Relaxed structures from a DFT study of Mo on Zr's site in free-standing monolayer 1T-ZrSe2

They can include metastable forms and reference structures, such as a clean host or a free molecule. Learned potentials proposed many of the starting structures, and made any amorphous part.

A slab (MoSe72Zr35, charge +2), relaxed in r2SCAN+rVV10:
108
Lattice="22.7573 0 0 -11.3786 19.7084 0 0 0 19" pbc="T T F"
Se 5.748 1.13 7.838
Se 3.858 4.423 7.836
Se -7.614 17.481 7.83
Se 1.785 1.054 7.867
Se 17.072 1.131 7.938
Se 18.941 4.335 7.94
Se -0.066 4.356 7.863
Se -1.909 7.646 7.91
Se 1.909 7.66 7.896
Se 5.727 7.677 7.948
Se -3.804 10.939 7.914
Se 0.006 10.948 7.901
Se 3.811 10.948 7.927
Se -5.703 14.227 7.9
Se -1.894 14.238 7.9
Se 1.906 14.24 7.914
Se 5.71 14.232 7.935
Se 9.512 14.214 7.908
Se 13.238 14.216 7.909
Se -3.789 17.532 7.895
Se 0.005 17.537 7.931
Se 3.799 17.542 7.942
Se 7.599 17.549 7.94
Se 21.022 0.943 8.047
Se 9.507 1.12 7.953
Se 13.298 1.12 7.979
Se 7.619 4.399 7.955
Se 11.392 4.394 8.011
Se 15.172 4.38 8.012
Se 17.057 7.636 7.964
Se 9.505 7.668 8.006
Se 13.276 7.66 8.014
Se 11.382 10.944 7.996
Se 15.152 10.938 7.956
Se 7.621 10.959 7.97
Se 11.33 17.751 8.045
Zr 3.783 0.061 9.235
Zr 1.968 3.266 9.241
Zr 0.029 6.56 9.445
Zr 9.481 16.307 9.394
Zr -5.695 16.448 9.438
Zr 13.272 16.394 9.397
Zr 18.844 0.046 9.453
Zr 5.724 3.303 9.469
Zr 20.819 3.316 9.456
Zr -3.786 6.601 9.5
Zr 3.784 6.574 9.486
Zr 5.68 9.837 9.507
Zr -5.679 9.867 9.494
Zr -1.883 9.853 9.459
Zr 1.895 9.862 9.47
Zr -7.561 13.144 9.483
Zr -3.789 13.15 9.46
Zr -0.01 13.137 9.474
Zr 3.779 13.143 9.483
Zr 7.55 13.101 9.533
Zr -1.899 16.419 9.47
Zr 1.891 16.411 9.484
Zr 5.688 16.416 9.481
Zr -3.809 19.695 9.483
Zr -0.029 19.706 9.513
Zr 3.731 19.695 9.539
Zr 9.492 3.283 9.556
Zr 13.266 3.294 9.589
Zr 17.036 3.319 9.598
Zr 7.591 6.582 9.553
Zr 11.371 6.569 9.599
Zr 15.162 6.581 9.581
Zr 9.488 9.85 9.578
Zr 13.284 9.843 9.57
Zr 11.401 13.103 9.566
Mo 11.138 19.657 9.839
Se 3.725 2.15 10.928
Se -9.573 18.699 10.894
Se 0.068 2.1 10.952
Se -1.854 5.417 11.045
Se 1.9 5.399 10.966
Se 0.001 8.732 11.021
Se -1.9 12.041 11.028
Se 1.892 12.039 11.041
Se -3.82 15.342 11.018
Se -0.009 15.326 11.041
Se -7.624 15.387 11.015
Se 11.375 15.381 11.036
Se -5.777 18.653 10.96
Se 7.541 2.175 11.061
Se 11.366 2.167 11.118
Se 15.18 2.166 11.125
Se 18.995 2.167 11.074
Se 5.661 5.447 11.059
Se 9.469 5.469 11.132
Se 17.111 5.487 11.117
Se -3.766 8.752 11.058
Se 3.783 8.757 11.053
Se 7.565 8.765 11.111
Se 11.387 8.776 11.145
Se 15.204 8.781 11.114
Se -5.683 12.064 11.051
Se 5.684 12.066 11.079
Se 9.477 12.071 11.107
Se 13.304 12.083 11.099
Se 3.801 15.333 11.052
Se 7.628 15.379 11.051
Se -1.915 18.605 11.056
Se 1.907 18.594 11.087
Se 5.741 18.61 11.078
Se 13.289 5.475 11.152
Se 9.508 18.627 11.17

A slab (MoSe72Zr35, net moment 2 μB), relaxed in r2SCAN+rVV10:
108
Lattice="22.7573 0 0 -11.3786 19.7084 0 0 0 19" pbc="T T F"
Se 1.82 1.052 7.901
Se 5.679 1.092 7.905
Se 9.483 1.094 7.933
Se 13.29 1.092 7.949
Se -0.024 4.364 7.918
Se 3.781 4.37 7.912
Se 7.583 4.377 7.929
Se 11.383 4.38 7.943
Se 15.181 4.376 7.948
Se 18.983 4.356 7.945
Se -1.897 7.654 7.937
Se 1.889 7.66 7.93
Se 5.687 7.665 7.935
Se 9.484 7.668 7.942
Se 13.277 7.668 7.95
Se 17.071 7.66 7.944
Se -3.796 10.947 7.936
Se 0.002 10.947 7.936
Se 3.794 10.954 7.941
Se 7.588 10.961 7.95
Se 11.38 10.962 7.95
Se 15.165 10.96 7.944
Se -5.698 14.237 7.934
Se -1.896 14.236 7.933
Se 1.904 14.237 7.943
Se 13.258 14.264 7.94
Se -7.605 17.501 7.908
Se -3.797 17.517 7.926
Se 0.006 17.519 7.938
Se 20.937 1.038 7.973
Se 17.106 1.078 7.968
Se 5.699 14.25 7.955
Se 9.485 14.268 7.969
Se 3.814 17.522 7.955
Se 7.62 17.541 7.973
Se 11.358 17.606 7.963
Zr 3.739 0.002 9.427
Zr 1.863 3.229 9.449
Zr 7.568 0 9.487
Zr 11.379 0.001 9.502
Zr 15.191 0.001 9.52
Zr -1.878 3.249 9.513
Zr 5.669 3.276 9.473
Zr 9.475 3.281 9.497
Zr 13.277 3.281 9.509
Zr 17.076 3.277 9.507
Zr 3.781 6.549 9.487
Zr -3.785 6.555 9.503
Zr 0.007 6.552 9.499
Zr 7.578 6.567 9.496
Zr 11.377 6.569 9.509
Zr 15.174 6.568 9.512
Zr -1.895 9.848 9.496
Zr 1.899 9.848 9.502
Zr -5.688 9.852 9.503
Zr 5.688 9.854 9.505
Zr 9.478 9.858 9.507
Zr 13.272 9.862 9.514
Zr -7.589 13.148 9.503
Zr -3.795 13.144 9.493
Zr 0.002 13.138 9.498
Zr 3.8 13.14 9.511
Zr 7.596 13.157 9.517
Zr 11.368 13.156 9.512
Zr -9.495 16.448 9.495
Zr -5.696 16.438 9.494
Zr -1.897 16.427 9.497
Zr 1.903 16.428 9.507
Zr 5.707 16.433 9.53
Mo 11.385 19.689 9.501
Zr 19.018 0.004 9.562
Zr 9.508 16.479 9.562
Se 0.015 2.099 11.037
Se 3.761 2.162 11.028
Se 7.566 2.188 11.049
Se 1.894 5.436 11.039
Se -5.727 18.631 11.031
Se -9.554 18.679 11.033
Se 11.374 2.19 11.066
Se 15.179 2.194 11.077
Se 18.982 2.202 11.093
Se -1.884 5.449 11.067
Se 5.678 5.457 11.051
Se 9.474 5.471 11.064
Se 13.276 5.474 11.073
Se 17.076 5.472 11.071
Se -0.002 8.747 11.06
Se 3.79 8.745 11.058
Se -3.79 8.754 11.064
Se 7.584 8.754 11.067
Se 11.376 8.762 11.073
Se 15.176 8.762 11.072
Se -1.9 12.043 11.058
Se 1.894 12.041 11.066
Se 5.691 12.043 11.072
Se 9.487 12.049 11.079
Se -5.695 12.056 11.063
Se 13.277 12.056 11.071
Se -3.803 15.335 11.056
Se -0.003 15.33 11.063
Se 3.797 15.332 11.077
Se 7.596 15.337 11.094
Se 11.406 15.347 11.089
Se -7.606 15.361 11.061
Se -1.909 18.618 11.056
Se 1.898 18.616 11.071
Se 5.706 18.619 11.095
Se 9.561 18.653 11.099

A slab (MoSe72Zr35, net moment 4 μB), relaxed in r2SCAN+rVV10:
108
Lattice="22.7573 0 0 -11.3786 19.7084 0 0 0 19" pbc="T T F"
Se 1.843 1.061 7.904
Se 5.668 1.078 7.921
Se 9.477 1.082 7.921
Se 13.28 1.081 7.922
Se 17.089 1.077 7.921
Se 20.914 1.061 7.903
Se 0.001 4.368 7.92
Se 3.77 4.372 7.921
Se 7.577 4.379 7.906
Se 11.379 4.378 7.906
Se 15.18 4.378 7.904
Se 18.988 4.371 7.919
Se -1.884 7.666 7.944
Se 1.886 7.667 7.947
Se 5.677 7.672 7.932
Se 9.477 7.673 7.916
Se 13.279 7.672 7.915
Se 17.08 7.671 7.928
Se 7.578 10.961 7.943
Se 11.378 10.961 7.927
Se 15.178 10.962 7.94
Se 9.48 14.255 7.943
Se 13.277 14.256 7.943
Se -7.599 17.52 7.934
Se -3.802 17.504 7.947
Se 0.001 17.503 7.949
Se 3.802 17.504 7.949
Se 7.599 17.519 7.934
Se 11.379 17.572 7.915
Se -3.784 10.956 7.956
Se 0.001 10.951 7.969
Se 3.785 10.956 7.961
Se -5.687 14.242 7.957
Se -1.895 14.23 7.969
Se 1.897 14.23 7.971
Se 5.687 14.242 7.96
Mo 0 -0.001 9.492
Zr 3.699 -0.001 9.49
Zr 7.551 0.001 9.49
Zr 11.379 0 9.491
Zr 15.207 0 9.491
Zr 19.057 0.002 9.489
Zr -1.851 3.203 9.483
Zr 1.848 3.202 9.485
Zr 5.66 3.269 9.458
Zr 9.472 3.278 9.466
Zr 13.282 3.278 9.466
Zr 17.092 3.271 9.456
Zr -3.775 6.54 9.49
Zr 0 6.537 9.519
Zr 3.775 6.54 9.495
Zr 7.575 6.565 9.474
Zr 11.378 6.57 9.469
Zr 15.181 6.567 9.472
Zr -1.898 9.842 9.527
Zr 1.898 9.843 9.53
Zr -5.69 9.854 9.504
Zr 5.69 9.854 9.51
Zr 9.481 9.866 9.487
Zr 13.276 9.867 9.485
Zr -3.802 13.142 9.532
Zr 0.001 13.138 9.54
Zr 3.804 13.143 9.537
Zr -7.602 13.17 9.512
Zr 7.605 13.17 9.513
Zr 11.378 13.172 9.485
Zr -5.714 16.439 9.531
Zr -1.904 16.43 9.525
Zr 1.906 16.43 9.527
Zr 5.717 16.439 9.532
Zr -9.528 16.505 9.505
Zr 9.529 16.507 9.504
Se 7.576 2.199 11.039
Se 11.379 2.201 11.039
Se 15.182 2.201 11.039
Se 5.691 5.458 11.043
Se 9.482 5.471 11.034
Se 13.276 5.471 11.033
Se 17.066 5.459 11.041
Se 11.379 8.754 11.045
Se -0.001 2.132 11.07
Se 3.78 2.185 11.052
Se 18.978 2.185 11.05
Se -1.899 5.445 11.055
Se 1.897 5.445 11.057
Se -3.801 8.742 11.068
Se -0.001 8.742 11.085
Se 3.8 8.742 11.073
Se 7.594 8.749 11.056
Se 15.164 8.749 11.053
Se -5.702 12.04 11.077
Se -1.902 12.038 11.094
Se 1.9 12.039 11.097
Se 5.703 12.041 11.081
Se 9.494 12.046 11.064
Se 13.264 12.046 11.062
Se -7.609 15.343 11.073
Se -3.802 15.337 11.089
Se 0 15.337 11.092
Se 3.802 15.338 11.092
Se 7.61 15.344 11.074
Se 11.379 15.347 11.073
Se -9.534 18.649 11.08
Se -5.711 18.634 11.061
Se -1.902 18.631 11.063
Se 1.902 18.631 11.064
Se 5.711 18.635 11.062
Se 9.533 18.649 11.08

A slab (MoSe72Zr35, charge +1, net moment 1 μB), relaxed in r2SCAN+rVV10:
108
Lattice="22.7573 0 0 -11.3786 19.7084 0 0 0 19" pbc="T T F"
Se 5.66 1.094 7.92
Se 9.47 1.103 7.927
Se 13.286 1.103 7.926
Se 17.097 1.094 7.919
Se 3.758 4.36 7.947
Se 7.573 4.381 7.937
Se 11.378 4.389 7.937
Se 15.183 4.381 7.936
Se 18.999 4.36 7.945
Se -1.888 7.652 7.927
Se 1.888 7.652 7.928
Se 5.693 7.671 7.933
Se 9.481 7.675 7.949
Se 13.275 7.675 7.949
Se 17.064 7.672 7.931
Se -3.801 10.943 7.913
Se 0 10.947 7.904
Se 3.8 10.943 7.914
Se 7.607 10.969 7.937
Se 15.15 10.97 7.937
Se -5.711 14.241 7.922
Se -1.901 14.247 7.896
Se 1.9 14.247 7.896
Se 5.71 14.241 7.922
Se -7.639 17.498 7.942
Se -3.805 17.542 7.907
Se 0 17.536 7.905
Se 3.805 17.541 7.907
Se 7.638 17.498 7.94
Se 11.377 17.568 7.893
Se 1.798 1.06 7.969
Se 20.958 1.061 7.967
Se 0 4.358 7.962
Se 11.378 10.973 7.97
Se 9.515 14.291 7.975
Se 13.242 14.292 7.976
Mo 11.379 19.441 9.344
Zr 3.762 0.021 9.46
Zr 7.576 0.014 9.505
Zr 11.378 0.015 9.486
Zr 15.181 0.014 9.504
Zr 18.996 0.021 9.459
Zr 5.668 3.293 9.492
Zr 9.474 3.285 9.496
Zr 13.282 3.285 9.495
Zr 17.089 3.293 9.49
Zr 3.777 6.539 9.483
Zr 18.979 6.54 9.482
Zr 0 6.567 9.506
Zr 7.584 6.569 9.506
Zr 11.378 6.557 9.508
Zr 15.172 6.569 9.505
Zr -5.671 9.83 9.496
Zr 5.67 9.83 9.497
Zr 9.489 9.847 9.525
Zr 13.267 9.847 9.525
Zr -1.897 9.851 9.476
Zr 1.896 9.852 9.477
Zr -3.787 13.144 9.454
Zr -0.001 13.13 9.454
Zr 3.786 13.144 9.454
Zr 7.565 13.099 9.493
Zr 15.192 13.099 9.493
Zr -5.656 16.448 9.462
Zr -1.886 16.43 9.466
Zr 1.885 16.43 9.466
Zr 5.656 16.448 9.463
Zr -1.843 3.249 9.568
Zr 1.841 3.249 9.571
Zr 11.378 13.141 9.563
Zr -9.402 16.379 9.608
Zr 9.402 16.379 9.606
Se -0.001 2.078 11.038
Se -1.895 12.058 11.027
Se 1.894 12.058 11.028
Se -3.794 15.336 11.03
Se 0 15.335 11.028
Se 3.793 15.336 11.03
Se -5.716 18.616 11.041
Se -1.901 18.613 11.042
Se 1.901 18.614 11.041
Se 5.715 18.616 11.04
Se -9.614 18.688 11.02
Se 9.613 18.687 11.019
Se 3.788 2.154 11.072
Se 7.574 2.194 11.058
Se 11.379 2.191 11.056
Se 15.183 2.194 11.057
Se 18.968 2.154 11.071
Se -1.9 5.48 11.079
Se 1.899 5.48 11.08
Se 5.674 5.469 11.062
Se 9.478 5.475 11.069
Se 13.279 5.475 11.068
Se 17.083 5.468 11.06
Se -3.79 8.771 11.051
Se -0.001 8.77 11.05
Se 3.789 8.771 11.052
Se 7.572 8.762 11.069
Se 11.379 8.763 11.085
Se 15.185 8.761 11.068
Se -5.685 12.072 11.053
Se 5.684 12.072 11.053
Se 9.462 12.053 11.088
Se 13.295 12.053 11.088
Se 11.378 15.349 11.106
Se -7.561 15.359 11.107
Se 7.561 15.359 11.105

A slab (MoSe72Zr35, charge +1, net moment 1 μB), relaxed in HSE06:
108
Lattice="22.7534 0 0 -11.3767 19.705 0 0 0 19" pbc="T T F"
Se 5.662 1.089 7.937
Se 9.471 1.099 7.945
Se 13.282 1.099 7.945
Se 17.091 1.089 7.936
Se -1.886 7.645 7.943
Se 1.886 7.645 7.943
Se 5.69 7.665 7.944
Se 17.063 7.665 7.943
Se -3.798 10.938 7.928
Se 0 10.941 7.919
Se 3.798 10.937 7.928
Se 7.604 10.964 7.948
Se 15.149 10.964 7.948
Se -5.706 14.235 7.938
Se -1.899 14.241 7.913
Se 1.899 14.241 7.913
Se 5.706 14.234 7.938
Se -3.8 17.537 7.925
Se 0 17.531 7.924
Se 3.8 17.537 7.924
Se 11.376 17.555 7.873
Se 1.8 1.051 7.992
Se 20.954 1.052 7.991
Se 0 4.349 7.988
Se 3.752 4.352 7.966
Se 7.574 4.377 7.951
Se 11.376 4.383 7.951
Se 15.179 4.377 7.95
Se 19.001 4.351 7.965
Se 9.48 7.672 7.96
Se 13.273 7.672 7.959
Se 11.377 10.973 7.982
Se 9.511 14.294 7.996
Se 13.242 14.295 7.996
Se -7.633 17.487 7.966
Se 7.633 17.486 7.965
Mo 11.376 19.403 9.288
Zr 3.777 0.014 9.481
Zr 7.582 0.016 9.52
Zr 11.377 0.014 9.506
Zr 15.173 0.016 9.519
Zr 18.977 0.014 9.48
Zr 5.666 3.291 9.503
Zr 9.473 3.285 9.51
Zr 13.281 3.285 9.509
Zr 17.088 3.291 9.502
Zr 3.777 6.534 9.494
Zr 18.976 6.533 9.493
Zr 0 6.566 9.521
Zr 7.584 6.566 9.513
Zr 11.377 6.555 9.515
Zr 15.17 6.566 9.513
Zr -5.667 9.822 9.506
Zr -1.897 9.847 9.488
Zr 1.896 9.847 9.488
Zr 5.667 9.823 9.506
Zr 9.489 9.843 9.533
Zr 13.264 9.843 9.533
Zr -3.784 13.138 9.468
Zr 0 13.123 9.468
Zr 3.783 13.138 9.468
Zr 7.558 13.085 9.503
Zr 15.195 13.085 9.503
Zr -5.644 16.442 9.475
Zr -1.882 16.423 9.482
Zr 1.882 16.423 9.482
Zr 5.644 16.442 9.475
Zr -1.836 3.247 9.599
Zr 1.836 3.248 9.599
Zr 11.376 13.138 9.575
Zr -9.374 16.358 9.642
Zr 9.373 16.357 9.642
Se 0 2.058 11.042
Se -1.894 12.049 11.038
Se 1.894 12.049 11.038
Se -3.79 15.328 11.042
Se 0 15.326 11.04
Se 3.79 15.328 11.042
Se -9.637 18.691 11
Se 9.636 18.691 11.001
Se 18.959 2.15 11.083
Se 3.794 2.15 11.084
Se 7.574 2.193 11.069
Se 11.377 2.19 11.068
Se 15.18 2.193 11.068
Se -1.901 5.48 11.093
Se 1.9 5.48 11.093
Se 5.675 5.466 11.068
Se 9.477 5.474 11.075
Se 13.277 5.474 11.075
Se 17.079 5.466 11.068
Se -3.79 8.764 11.059
Se 0 8.765 11.061
Se 3.79 8.764 11.059
Se 7.572 8.757 11.074
Se 11.377 8.759 11.09
Se 15.181 8.757 11.073
Se 9.459 12.047 11.094
Se 13.294 12.047 11.094
Se -5.682 12.063 11.061
Se 5.682 12.063 11.061
Se -7.546 15.347 11.127
Se 7.545 15.346 11.127
Se 11.377 15.347 11.113
Se -5.71 18.608 11.056
Se -1.9 18.606 11.055
Se 1.9 18.606 11.055
Se 5.711 18.608 11.055

A slab (MoSe72Zr35, net moment 2 μB), relaxed in HSE06:
108
Lattice="22.7534 0 0 -11.3767 19.705 0 0 0 19" pbc="T T F"
Se 1.825 1.051 7.908
Se 5.681 1.093 7.908
Se 9.483 1.093 7.933
Se 13.286 1.092 7.949
Se -0.02 4.368 7.923
Se 3.782 4.372 7.913
Se 7.583 4.378 7.927
Se 11.382 4.38 7.941
Se 15.179 4.376 7.949
Se 18.979 4.356 7.948
Se -1.897 7.654 7.945
Se 1.889 7.66 7.936
Se 5.685 7.665 7.937
Se 9.483 7.667 7.941
Se 13.277 7.666 7.95
Se 17.07 7.659 7.949
Se -3.795 10.944 7.943
Se 0 10.945 7.944
Se 3.792 10.951 7.946
Se 11.378 10.959 7.949
Se 15.164 10.958 7.946
Se -5.696 14.234 7.938
Se -1.896 14.233 7.939
Se 1.901 14.234 7.949
Se 13.255 14.264 7.942
Se -7.606 17.501 7.915
Se -3.796 17.514 7.928
Se 0.006 17.515 7.942
Se 20.934 1.036 7.98
Se 17.099 1.079 7.969
Se 7.585 10.959 7.95
Se 5.696 14.247 7.958
Se 9.482 14.266 7.97
Se 3.81 17.517 7.958
Se 7.617 17.533 7.976
Se 11.355 17.611 7.973
Zr 3.74 0.006 9.432
Zr 1.869 3.233 9.447
Zr 7.567 0.001 9.485
Zr 11.377 0.001 9.501
Zr 15.188 0.001 9.518
Zr -1.877 3.25 9.508
Zr 5.672 3.277 9.472
Zr 9.475 3.281 9.491
Zr 13.275 3.28 9.505
Zr 17.073 3.274 9.507
Zr 3.781 6.55 9.488
Zr -3.784 6.554 9.507
Zr 0.007 6.553 9.504
Zr 7.578 6.566 9.492
Zr 11.376 6.567 9.504
Zr 15.171 6.566 9.511
Zr -5.686 9.849 9.506
Zr -1.895 9.847 9.503
Zr 1.898 9.847 9.507
Zr 5.687 9.852 9.504
Zr 9.477 9.855 9.503
Zr 13.269 9.859 9.511
Zr -7.586 13.141 9.501
Zr -3.795 13.142 9.496
Zr 0.001 13.136 9.504
Zr 3.798 13.138 9.513
Zr 7.594 13.153 9.514
Zr 11.364 13.151 9.509
Zr -9.489 16.437 9.501
Zr -5.693 16.438 9.492
Zr -1.896 16.425 9.5
Zr 1.902 16.425 9.51
Zr 5.701 16.429 9.53
Mo 11.387 19.682 9.499
Zr 19.013 -0.001 9.558
Zr 9.5 16.472 9.565
Se 0.016 2.093 11.027
Se 3.764 2.167 11.025
Se 7.567 2.189 11.044
Se 1.896 5.435 11.038
Se 5.68 5.457 11.046
Se -5.72 18.627 11.029
Se -9.552 18.678 11.027
Se 11.372 2.191 11.06
Se 15.174 2.193 11.073
Se 18.98 2.199 11.086
Se -1.883 5.446 11.065
Se 9.474 5.47 11.056
Se 13.272 5.473 11.067
Se 17.072 5.469 11.069
Se -0.001 8.747 11.063
Se 3.791 8.744 11.057
Se -3.791 8.752 11.065
Se 7.584 8.752 11.062
Se 11.374 8.76 11.066
Se 15.171 8.76 11.068
Se -1.901 12.042 11.06
Se 1.894 12.039 11.067
Se 5.691 12.04 11.069
Se 9.484 12.046 11.073
Se -5.696 12.055 11.062
Se 13.275 12.052 11.065
Se -3.803 15.333 11.054
Se -0.005 15.328 11.064
Se 3.795 15.329 11.076
Se 7.591 15.332 11.092
Se 11.4 15.339 11.085
Se -7.603 15.359 11.059
Se -1.907 18.616 11.052
Se 1.896 18.613 11.068
Se 5.7 18.615 11.091
Se 9.555 18.649 11.092

A slab (MoSe72Zr35, net moment 4 μB), relaxed in HSE06:
108
Lattice="22.7534 0 0 -11.3767 19.705 0 0 0 19" pbc="T T F"
Se 1.851 1.068 7.923
Se 5.67 1.082 7.933
Se 9.478 1.086 7.931
Se 13.282 1.085 7.934
Se 17.088 1.082 7.939
Se 20.904 1.068 7.924
Se 0.002 4.364 7.938
Se 3.772 4.369 7.933
Se 7.58 4.376 7.916
Se 11.381 4.377 7.918
Se 15.181 4.375 7.921
Se 18.985 4.369 7.937
Se -1.883 7.657 7.947
Se 1.887 7.659 7.947
Se 5.679 7.665 7.931
Se 9.481 7.668 7.918
Se 13.28 7.667 7.919
Se 17.079 7.664 7.934
Se -3.783 10.952 7.944
Se 3.788 10.953 7.946
Se 7.581 10.959 7.934
Se 11.38 10.958 7.921
Se 15.177 10.958 7.934
Se -5.686 14.245 7.946
Se 9.481 14.257 7.938
Se 13.276 14.257 7.936
Se -7.596 17.524 7.938
Se -3.8 17.509 7.946
Se 0.003 17.509 7.945
Se 7.598 17.523 7.942
Se 11.377 17.57 7.924
Se 0.002 10.947 7.953
Se -1.895 14.233 7.952
Se 1.9 14.233 7.954
Se 5.689 14.245 7.95
Se 3.805 17.509 7.95
Mo 0.001 0 9.503
Zr 3.701 0.001 9.501
Zr 7.55 0.002 9.495
Zr 11.378 0 9.496
Zr 15.206 0 9.5
Zr 19.056 0 9.504
Zr -1.847 3.202 9.503
Zr 1.851 3.203 9.502
Zr 5.665 3.27 9.469
Zr 9.475 3.278 9.474
Zr 13.283 3.276 9.478
Zr 17.092 3.27 9.475
Zr -3.773 6.537 9.499
Zr 0.001 6.538 9.524
Zr 3.776 6.537 9.496
Zr 7.577 6.566 9.475
Zr 11.379 6.569 9.476
Zr 15.18 6.565 9.479
Zr -1.897 9.842 9.514
Zr 1.9 9.841 9.514
Zr -5.687 9.853 9.497
Zr 5.689 9.853 9.496
Zr 9.479 9.864 9.478
Zr 13.276 9.864 9.479
Zr -3.801 13.141 9.513
Zr 0.002 13.137 9.514
Zr 3.804 13.14 9.516
Zr -7.602 13.168 9.498
Zr 7.603 13.168 9.5
Zr 11.378 13.168 9.474
Zr -5.713 16.436 9.523
Zr -1.904 16.429 9.513
Zr 1.905 16.428 9.516
Zr 5.714 16.435 9.53
Zr -9.527 16.504 9.502
Zr 9.528 16.504 9.504
Se 7.577 2.197 11.045
Se 11.376 2.197 11.046
Se 15.177 2.197 11.05
Se 5.692 5.462 11.045
Se 9.48 5.473 11.036
Se 13.273 5.473 11.039
Se 17.063 5.462 11.05
Se 7.591 8.752 11.046
Se 11.377 8.758 11.039
Se 15.163 8.754 11.048
Se 9.492 12.045 11.05
Se 13.263 12.046 11.049
Se 0.001 2.136 11.081
Se 3.784 2.184 11.061
Se 18.973 2.183 11.065
Se -1.898 5.452 11.064
Se 1.9 5.452 11.062
Se -3.798 8.749 11.06
Se 0 8.75 11.074
Se 3.798 8.748 11.06
Se -5.698 12.041 11.06
Se -1.9 12.039 11.071
Se 1.898 12.039 11.073
Se 5.698 12.039 11.062
Se -7.604 15.335 11.063
Se -3.799 15.329 11.073
Se -0.002 15.328 11.072
Se 3.796 15.328 11.077
Se 7.604 15.334 11.067
Se 11.378 15.339 11.065
Se -9.525 18.637 11.081
Se -5.705 18.623 11.061
Se -1.901 18.62 11.059
Se 1.899 18.619 11.062
Se 5.705 18.623 11.067
Se 9.527 18.636 11.084

A slab (MoSe72Zr35, charge -1, net moment 3 μB), relaxed in r2SCAN+rVV10:
108
Lattice="22.7573 0 0 -11.3786 19.7084 0 0 0 19" pbc="T T F"
Se 1.844 1.061 7.91
Se 5.667 1.076 7.926
Se 9.476 1.08 7.926
Se 13.28 1.08 7.925
Se 17.089 1.075 7.923
Se 20.914 1.06 7.907
Se 0.002 4.368 7.924
Se 3.769 4.371 7.924
Se 7.577 4.377 7.908
Se 11.378 4.377 7.907
Se 15.179 4.377 7.904
Se 18.989 4.371 7.919
Se -1.883 7.666 7.946
Se 1.885 7.666 7.949
Se 5.676 7.671 7.933
Se 9.477 7.672 7.916
Se 13.278 7.672 7.914
Se 17.08 7.671 7.928
Se 7.578 10.962 7.943
Se 11.378 10.962 7.927
Se 15.178 10.963 7.941
Se 9.48 14.256 7.945
Se 13.277 14.258 7.946
Se -7.597 17.519 7.941
Se 7.598 17.518 7.938
Se 11.38 17.571 7.92
Se -3.784 10.957 7.958
Se 0.001 10.952 7.97
Se 3.785 10.957 7.962
Se -5.687 14.243 7.962
Se -1.896 14.231 7.972
Se 1.897 14.231 7.973
Se 5.686 14.243 7.963
Se -3.802 17.504 7.953
Se 0 17.503 7.954
Se 3.802 17.504 7.954
Zr 3.698 0 9.496
Zr 7.551 0 9.495
Zr 11.378 0 9.495
Zr 15.206 0.001 9.495
Zr 19.057 0.002 9.492
Zr -1.85 3.203 9.484
Zr 1.848 3.204 9.488
Zr 5.661 3.268 9.459
Zr 9.473 3.278 9.467
Zr 13.283 3.278 9.466
Zr 17.093 3.271 9.453
Zr -3.775 6.539 9.489
Zr 0 6.538 9.522
Zr 3.776 6.54 9.496
Zr 7.575 6.565 9.474
Zr 11.378 6.57 9.468
Zr 15.181 6.566 9.47
Zr -1.898 9.843 9.527
Zr 1.898 9.843 9.53
Zr -5.69 9.854 9.503
Zr 5.69 9.854 9.509
Zr 9.481 9.865 9.486
Zr 13.277 9.867 9.484
Zr -3.803 13.143 9.534
Zr 0.001 13.138 9.54
Zr 3.804 13.142 9.537
Zr -7.601 13.17 9.514
Zr 7.605 13.169 9.513
Zr 11.379 13.171 9.485
Zr -5.717 16.441 9.536
Zr -1.906 16.43 9.529
Zr 1.904 16.43 9.529
Zr 5.713 16.438 9.536
Zr 9.525 16.507 9.507
Zr 13.226 16.503 9.51
Mo -11.378 19.704 9.496
Se 7.576 2.201 11.04
Se 11.379 2.202 11.04
Se 15.182 2.202 11.038
Se 18.976 2.186 11.049
Se 5.692 5.459 11.042
Se 9.482 5.471 11.032
Se 13.276 5.472 11.03
Se 17.065 5.459 11.038
Se 11.379 8.754 11.042
Se -0.002 2.133 11.071
Se 3.781 2.185 11.054
Se -1.9 5.445 11.055
Se 1.898 5.446 11.058
Se -3.801 8.742 11.067
Se -0.001 8.743 11.085
Se 3.8 8.743 11.071
Se 7.595 8.749 11.054
Se 15.164 8.748 11.05
Se -5.702 12.039 11.077
Se -1.901 12.038 11.094
Se 1.9 12.038 11.096
Se 5.702 12.04 11.08
Se 9.494 12.045 11.062
Se 13.263 12.044 11.061
Se -7.608 15.341 11.077
Se -3.801 15.335 11.092
Se 0 15.336 11.093
Se 3.802 15.337 11.093
Se 7.61 15.342 11.076
Se 11.378 15.344 11.074
Se -9.534 18.648 11.084
Se -5.711 18.633 11.065
Se -1.902 18.63 11.066
Se 1.902 18.631 11.066
Se 5.711 18.635 11.064
Se 9.532 18.648 11.082
